Relaxed structures from a DFT study of gaseous Mo(NH2)2; name: diamidomolybdenum

They can include metastable forms and fragments. An ion may have rearranged or come apart. Learned potentials proposed many of the starting structures.

The neutral form of Mo(NH2)2 (4 H, 1 Mo and 2 N atoms, quintet), relaxed in ωB97X-D3(BJ):
7
pbc="F F F"
Mo 0.128 -0.018 -0.747
N 1.801 -0.412 0.217
H 2.393 0.29 0.644
H 2.032 -1.309 0.626
N -1.768 0.406 -0.415
H -2.476 -0.278 -0.18
H -2.11 1.32 -0.146

The cation of Mo(NH2)2 (4 H, 1 Mo and 2 N atoms, charge +1, quartet), relaxed in ωB97X-D3(BJ):
7
pbc="F F F"
Mo 0.178 -0.044 -1.098
N 1.52 -0.359 0.184
H 1.764 0.277 0.937
H 1.944 -1.27 0.343
N -1.496 0.353 -0.332
H -1.974 -0.227 0.35
H -1.935 1.269 -0.383

The anion of Mo(NH2)2 (4 H, 1 Mo and 2 N atoms, charge -1, quartet), relaxed in ωB97X-D3(BJ):
7
pbc="F F F"
Mo 0.073 0.025 -0.506
N 1.906 -0.431 0.169
H 2.558 0.239 0.558
H 2.215 -1.362 0.42
N -1.881 0.441 -0.335
H -2.611 -0.254 -0.232
H -2.26 1.343 -0.075
